Relaxed structures from a DFT study of C substituting for Si at the Σ3 (111)[1-10] symmetric tilt grain boundary in fluorite NiSi2

They can include metastable forms and reference structures, such as a clean host or a free molecule. Learned potentials proposed many of the starting structures, and made any amorphous part.

A slab (CNi70Si139), relaxed in r2SCAN with the first 14 atoms held:
210
Lattice="9.5214 -3.2983 0 7.6171 6.5966 0 0 0 43.03" pbc="T T F"
Si 1.901 0.006 20.323
Si 5.709 0.006 20.323
Si 9.518 0.006 20.323
Si 13.326 0.006 20.323
Si 7.613 3.304 20.323
Si 11.422 3.304 20.323
Si 15.231 3.304 20.323
Si 1.901 0.006 22.709
Si 5.709 0.006 22.709
Si 9.518 0.006 22.709
Si 13.326 0.006 22.709
Si 7.613 3.304 22.709
Si 11.422 3.304 22.709
Si 15.231 3.304 22.709
C 3.807 1.114 5.664
Si 2.206 0.18 6.288
Si 5.417 0.194 6.285
Si 3.799 2.969 6.288
Si 9.506 -0.006 6.393
Si 7.604 3.336 6.395
Si 11.45 3.313 6.393
Si 15.235 3.313 6.396
Ni 9.596 -2.218 7.099
Ni 7.565 1.122 7.09
Ni 11.444 1.069 7.092
Ni 5.643 4.368 7.099
Ni 9.55 4.456 7.09
Ni 13.323 4.497 7.098
Ni 3.808 1.116 7.681
Si 7.658 -1.091 7.808
Si 9.521 2.216 7.771
Si 13.315 2.257 7.807
Si 7.589 5.483 7.807
Si 3.809 -1.113 7.96
Si 11.398 -1.066 7.961
Si 5.739 2.232 7.96
Si 9.532 -2.191 9.402
Si 7.605 1.109 9.394
Si 11.434 1.107 9.395
Si 5.7 4.405 9.402
Si 9.521 4.422 9.394
Si 13.329 4.425 9.401
Si 3.808 1.113 9.786
Ni 7.627 -1.091 10.213
Ni 9.521 2.213 10.172
Ni 13.33 2.227 10.213
Ni 7.606 5.505 10.212
Ni 3.805 -1.15 10.335
Ni 11.371 -1.049 10.336
Ni 5.771 2.243 10.336
Si 1.877 0.004 11.027
Si 5.734 -0.003 11.027
Si 9.487 0.037 11.025
Si 13.333 0.043 11.026
Si 7.653 3.33 11.024
Si 11.423 3.272 11.024
Si 15.234 3.313 10.982
Si 7.621 -1.087 12.548
Si 9.519 2.212 12.533
Si 13.326 2.219 12.548
Si 7.609 5.507 12.548
Si 3.804 -1.118 12.618
Si 11.396 -1.068 12.618
Si 5.739 2.226 12.618
Ni 15.231 3.314 13.328
Ni 1.891 0.012 13.353
Ni 5.717 0.007 13.355
Ni 9.489 0.037 13.375
Ni 13.331 0.024 13.354
Ni 7.649 3.327 13.374
Ni 11.419 3.276 13.373
Si 9.508 -2.176 14.117
Si 3.805 1.114 14.107
Si 7.603 1.128 14.144
Si 11.417 1.097 14.143
Si 5.721 4.417 14.115
Si 9.536 4.415 14.143
Si 13.324 4.4 14.116
Si 1.896 0.009 15.701
Si 5.713 0.011 15.702
Si 9.508 0.02 15.712
Si 13.324 0.015 15.701
Si 7.624 3.314 15.711
Si 11.419 3.298 15.711
Si 15.23 3.31 15.685
Ni 9.512 -2.185 16.419
Ni 3.803 1.11 16.41
Ni 7.605 1.117 16.45
Ni 11.42 1.101 16.448
Ni 5.712 4.411 16.418
Ni 9.526 4.413 16.448
Ni 13.326 4.404 16.419
Si 3.812 -1.083 17.221
Si 7.609 -1.089 17.22
Si 11.421 -1.096 17.221
Si 5.699 2.215 17.221
Si 9.518 2.211 17.228
Si 13.329 2.208 17.219
Si 7.613 5.513 17.219
Si 9.518 -2.196 18.878
Si 3.806 1.103 18.873
Si 7.612 1.104 18.891
Si 11.423 1.101 18.889
Si 5.71 4.402 18.877
Si 9.521 4.402 18.889
Si 13.328 4.401 18.877
Ni 3.81 -1.093 19.447
Ni 7.615 -1.097 19.446
Ni 11.423 -1.099 19.447
Ni 5.706 2.205 19.447
Ni 13.328 2.204 19.445
Ni 7.613 5.501 19.446
Ni 9.519 2.203 19.454
Ni 3.807 -1.095 23.586
Ni 7.615 -1.096 23.586
Ni 11.422 -1.095 23.586
Ni 5.709 2.204 23.586
Ni 9.52 2.203 23.586
Ni 13.327 2.203 23.588
Ni 7.615 5.5 23.587
Si 7.614 1.103 24.146
Si 9.519 -2.196 24.151
Si 3.806 1.104 24.151
Si 11.423 1.103 24.152
Si 5.71 4.402 24.152
Si 9.52 4.402 24.152
Si 13.327 4.401 24.152
Si 3.807 -1.088 25.813
Si 7.615 -1.092 25.812
Si 11.422 -1.09 25.813
Si 5.708 2.21 25.812
Si 9.521 2.21 25.813
Si 13.328 2.209 25.814
Si 7.615 5.506 25.813
Ni 9.519 -2.192 26.604
Ni 3.804 1.11 26.605
Ni 7.615 1.109 26.595
Ni 11.424 1.108 26.605
Ni 5.71 4.408 26.605
Ni 9.521 4.408 26.605
Ni 13.326 4.407 26.605
Si 1.903 0.009 27.331
Si 5.711 0.011 27.324
Si 9.518 0.008 27.324
Si 13.329 0.01 27.331
Si 7.617 3.306 27.325
Si 11.424 3.306 27.331
Si 15.232 3.308 27.331
Si 9.519 -2.192 28.907
Si 3.806 1.113 28.908
Si 7.617 1.11 28.899
Si 11.425 1.106 28.91
Si 5.714 4.41 28.909
Si 9.524 4.408 28.908
Si 13.326 4.409 28.909
Ni 1.904 0.01 29.679
Ni 5.714 0.015 29.664
Ni 9.517 0.007 29.664
Ni 13.333 0.013 29.678
Ni 7.622 3.305 29.665
Ni 11.426 3.304 29.677
Ni 15.231 3.31 29.678
Si 3.814 -1.092 30.449
Si 11.425 -1.086 30.449
Si 7.614 -1.088 30.453
Si 5.717 2.21 30.453
Si 9.522 2.202 30.452
Si 13.331 2.208 30.467
Si 7.615 5.503 30.45
Si 1.905 0.006 32.019
Si 5.707 0.011 32.004
Si 9.522 -0.002 32.003
Si 13.334 0.009 32.019
Si 7.625 3.308 32.004
Si 11.427 3.3 32.018
Si 15.232 3.307 32.019
Ni 3.818 -1.097 32.753
Ni 7.61 -1.089 32.767
Ni 11.425 -1.086 32.753
Ni 5.722 2.21 32.767
Ni 9.523 2.194 32.765
Ni 13.331 2.205 32.789
Ni 7.612 5.498 32.755
Si 9.533 -2.202 33.559
Si 3.796 1.098 33.558
Si 7.617 1.105 33.571
Si 11.425 1.087 33.584
Si 5.729 4.41 33.587
Si 9.524 4.415 33.557
Si 13.316 4.412 33.586
Si 7.611 -1.085 35.138
Si 5.726 2.21 35.137
Si 9.522 2.193 35.136
Si 3.787 -1.084 35.189
Si 11.432 -1.119 35.189
Si 13.333 2.206 35.159
Si 7.641 5.519 35.191
Ni 9.484 -2.166 35.785
Ni 3.855 1.126 35.784
Ni 11.423 1.133 35.847
Ni 5.691 4.385 35.849
Ni 9.521 4.355 35.782
Ni 13.361 4.393 35.848
Ni 7.618 1.106 35.851
Si 5.688 0.004 36.547
Si 9.536 -0.019 36.547
Si 7.633 3.327 36.545
Si 3.794 3.277 36.553
Si 11.415 3.33 36.552
Si 15.268 3.3 36.555

A slab (CNi70Si139), relaxed in r2SCAN with the first 14 atoms held:
210
Lattice="9.5214 -3.2983 0 7.6171 6.5966 0 0 0 43.03" pbc="T T F"
Si 1.901 0.006 20.323
Si 5.709 0.006 20.323
Si 9.518 0.006 20.323
Si 13.326 0.006 20.323
Si 7.613 3.304 20.323
Si 11.422 3.304 20.323
Si 15.231 3.304 20.323
Si 1.901 0.006 22.709
Si 5.709 0.006 22.709
Si 9.518 0.006 22.709
Si 13.326 0.006 22.709
Si 7.613 3.304 22.709
Si 11.422 3.304 22.709
Si 15.231 3.304 22.709
Si 1.92 0.017 6.49
Si 5.729 0.017 6.49
Si 9.537 0.017 6.49
Si 13.346 0.017 6.49
Si 7.633 3.315 6.49
Si 11.442 3.315 6.49
Si 15.25 3.315 6.49
Ni 9.536 -2.181 7.197
Ni 3.823 1.118 7.197
Ni 7.632 1.118 7.197
Ni 11.44 1.118 7.197
Ni 5.728 4.416 7.197
Ni 9.536 4.416 7.197
Ni 13.345 4.416 7.197
Si 3.824 -1.081 7.889
Si 7.632 -1.081 7.889
Si 11.441 -1.081 7.889
Si 5.728 2.218 7.889
Si 9.536 2.218 7.889
Si 13.345 2.218 7.889
Si 7.632 5.516 7.889
Si 9.534 -2.185 9.478
Si 3.821 1.114 9.478
Si 7.63 1.114 9.478
Si 11.438 1.114 9.478
Si 5.725 4.412 9.478
Si 9.534 4.412 9.478
Si 13.342 4.412 9.478
Ni 3.821 -1.085 10.26
Ni 7.629 -1.085 10.26
Ni 11.438 -1.085 10.26
Ni 5.725 2.213 10.26
Ni 9.534 2.213 10.26
Ni 13.342 2.213 10.26
Ni 7.629 5.511 10.26
Si 1.915 0.014 11.03
Si 5.724 0.014 11.03
Si 9.533 0.014 11.03
Si 13.341 0.014 11.03
Si 7.628 3.312 11.03
Si 11.437 3.312 11.03
Si 15.245 3.312 11.03
Si 3.814 -1.088 12.583
Si 7.623 -1.088 12.583
Si 11.431 -1.088 12.583
Si 5.718 2.21 12.583
Si 9.527 2.21 12.583
Si 13.335 2.21 12.583
Si 7.623 5.508 12.583
Ni 1.91 0.012 13.361
Ni 5.718 0.012 13.361
Ni 9.527 0.012 13.361
Ni 13.335 0.012 13.361
Ni 7.623 3.31 13.361
Ni 11.431 3.31 13.361
Ni 15.24 3.31 13.361
Si 9.526 -2.187 14.131
Si 3.813 1.111 14.131
Si 7.622 1.111 14.131
Si 11.43 1.111 14.131
Si 5.717 4.41 14.131
Si 9.526 4.41 14.131
Si 13.335 4.41 14.131
Si 1.903 0.008 15.706
Si 5.712 0.008 15.706
Si 9.52 0.008 15.706
Si 13.329 0.008 15.706
Si 7.616 3.307 15.706
Si 11.424 3.307 15.706
Si 15.233 3.307 15.706
Ni 9.519 -2.191 16.434
Ni 3.807 1.108 16.434
Ni 7.615 1.108 16.434
Ni 11.424 1.108 16.434
Ni 5.711 4.406 16.434
Ni 9.519 4.406 16.434
Ni 13.328 4.406 16.434
Si 3.807 -1.09 17.224
Si 7.615 -1.09 17.224
Si 11.424 -1.09 17.224
Si 5.711 2.208 17.224
Si 9.52 2.208 17.224
Si 13.328 2.208 17.224
Si 7.615 5.506 17.224
Si 9.518 -2.196 18.884
Si 3.805 1.103 18.884
Si 7.614 1.103 18.884
Si 11.422 1.103 18.884
Si 5.71 4.401 18.884
Si 9.518 4.401 18.884
Si 13.327 4.401 18.884
Ni 3.806 -1.095 19.449
Ni 7.614 -1.095 19.449
Ni 11.423 -1.095 19.449
Ni 5.71 2.203 19.449
Ni 9.518 2.203 19.449
Ni 13.327 2.203 19.449
Ni 7.614 5.501 19.449
Ni 3.805 -1.096 23.585
Ni 7.615 -1.096 23.583
Ni 11.423 -1.096 23.584
Ni 5.709 2.203 23.583
Ni 9.519 2.203 23.583
Ni 13.327 2.203 23.583
Ni 7.615 5.502 23.585
Si 7.614 1.103 24.148
Si 11.422 1.103 24.149
Si 5.71 4.401 24.149
Si 13.327 4.401 24.148
Si 9.519 -2.195 24.15
Si 3.805 1.102 24.15
Si 9.518 4.401 24.15
Si 3.805 -1.09 25.81
Si 7.615 -1.09 25.808
Si 11.425 -1.091 25.81
Si 5.711 2.209 25.809
Si 9.52 2.208 25.809
Si 13.328 2.208 25.808
Si 7.616 5.508 25.81
Ni 9.519 -2.188 26.602
Ni 3.808 1.107 26.603
Ni 7.615 1.108 26.595
Ni 11.424 1.107 26.598
Ni 5.711 4.408 26.598
Ni 9.517 4.406 26.603
Ni 13.326 4.406 26.598
Si 1.903 0.009 27.327
Si 5.714 0.008 27.329
Si 9.519 0.012 27.329
Si 13.33 0.009 27.327
Si 7.613 3.305 27.329
Si 11.423 3.306 27.327
Si 15.232 3.308 27.327
Si 9.525 -2.182 28.905
Si 3.816 1.11 28.905
Si 7.621 1.112 28.899
Si 11.431 1.112 28.901
Si 5.716 4.412 28.901
Si 9.521 4.408 28.905
Si 13.333 4.409 28.901
Ni 1.909 0.013 29.671
Ni 5.725 0.009 29.675
Ni 9.525 0.021 29.675
Ni 13.338 0.012 29.67
Ni 7.615 3.306 29.675
Ni 11.428 3.309 29.67
Ni 15.238 3.314 29.67
Si 3.817 -1.089 30.444
Si 11.429 -1.084 30.444
Si 13.335 2.211 30.448
Si 7.619 5.506 30.444
Si 7.628 -1.087 30.459
Si 5.714 2.205 30.459
Si 9.523 2.216 30.459
Si 1.914 0.014 31.998
Si 5.736 0.007 32.009
Si 9.53 0.029 32.008
Si 13.339 0.015 32.002
Si 7.613 3.303 32.009
Si 11.436 3.312 32.002
Si 15.243 3.311 32.002
Ni 3.827 -1.087 32.76
Ni 7.645 -1.088 32.788
Ni 11.433 -1.078 32.76
Ni 5.712 2.199 32.788
Ni 9.525 2.228 32.787
Ni 13.341 2.213 32.77
Ni 7.622 5.505 32.761
Si 9.543 -2.193 33.55
Si 3.806 1.109 33.549
Si 9.534 4.424 33.548
Si 7.628 1.113 33.572
Si 11.431 1.127 33.551
Si 5.715 4.401 33.552
Si 13.354 4.41 33.551
Si 3.848 -1.089 35.114
Si 11.429 -1.049 35.112
Si 7.608 5.494 35.115
Si 7.7 -1.103 35.177
Si 5.671 2.167 35.176
Si 13.343 2.217 35.159
Si 9.517 2.287 35.175
Ni 9.691 -2.277 35.827
Ni 3.657 1.03 35.827
Ni 7.628 1.116 35.85
Ni 11.408 1.162 35.824
Ni 5.7 4.366 35.826
Ni 13.395 4.42 35.825
Ni 9.537 4.593 35.825
C 1.919 0.008 36.065
Si 5.681 0.021 36.557
Si 9.553 -0.024 36.558
Si 13.294 -0.021 36.553
Si 7.654 3.349 36.558
Si 15.303 3.291 36.553
Si 11.432 3.373 36.55
